Relaxed structures: FrAu3Se2

In FrAu3Se2, a fraction x of the Se atoms was replaced by S. Every composition used one cell of 12 atoms with 4 of these sites, and the atoms and the lattice relaxed.

FrAu3Se2 (C2/m), relaxed in PBEsol:
{"group": "C2/m", "cell": {"a": 10.818, "b": 6.247, "c": 5.379, "beta": 90.0}, "sites": [["Au", "2d", 0, 0.5, 0.5], ["Au", "4f", 0.25, 0.25, 0.5], ["Fr", "2a", 0, 0, 0], ["Se", "4i", 0.1667, 0.5, 0.1939]]}

Fr2Au6Se3S (Cm), relaxed in r2SCAN:
{"group": "Cm", "cell": {"a": 15.426, "b": 6.455, "c": 10.647, "beta": 133.59}, "sites": [["Au", "2a", 0.0012, 0.5, 0.7547], ["Au", "2a", 0.0021, 0.5, 0.2511], ["Au", "4b", 0.2486, 0.2496, 0.0034], ["Au", "4b", 0.2498, 0.2544, 0.4978], ["Fr", "2a", 0.0062, 0, 0.5024], ["Fr", "2a", 0.4929, 0.5, 0.9919], ["S", "2a", 0.1668, 0.5, 0.5498], ["Se", "2a", 0.1667, 0.5, 0.0711], ["Se", "2a", 0.3318, 0, 0.9372], ["Se", "2a", 0.3353, 0, 0.4393]]}

FrAu3SeS (Cm), relaxed in PBEsol (doubtful):
{"group": "Cm", "cell": {"a": 10.758, "b": 6.218, "c": 5.356, "beta": 90.04}, "sites": [["Au", "2a", 0.4983, 0, 0.5061], ["Au", "4b", 0.2508, 0.2474, 0.5061], ["Fr", "2a", 0, 0, 0.9934], ["S", "2a", 0.3333, 0, 0.7861], ["Se", "2a", 0.1667, 0.5, 0.2022]]}

FrAu3SeS (Cm), relaxed in r2SCAN:
{"group": "Cm", "cell": {"a": 11.154, "b": 6.442, "c": 5.276, "beta": 90.01}, "sites": [["Au", "2a", 0.4972, 0, 0.505], ["Au", "4b", 0.2514, 0.2457, 0.505], ["Fr", "2a", 0, 0, 0.993], ["S", "2a", 0.3333, 0, 0.7792], ["Se", "2a", 0.1667, 0.5, 0.2129]]}

Fr2Au6SeS3 (Cm), relaxed in r2SCAN:
{"group": "Cm", "cell": {"a": 15.309, "b": 6.407, "c": 10.561, "beta": 133.56}, "sites": [["Au", "2a", 0.001, 0.5, 0.7551], ["Au", "2a", 0.0012, 0.5, 0.2495], ["Au", "4b", 0.2483, 0.2499, 0.5041], ["Au", "4b", 0.2503, 0.2543, 0.9967], ["Fr", "2a", 0.0094, 0, 0.0069], ["Fr", "2a", 0.492, 0.5, 0.4925], ["S", "2a", 0.1633, 0.5, 0.5515], ["S", "2a", 0.1693, 0.5, 0.0547], ["S", "2a", 0.3331, 0, 0.4564], ["Se", "2a", 0.3335, 0, 0.9318]]}
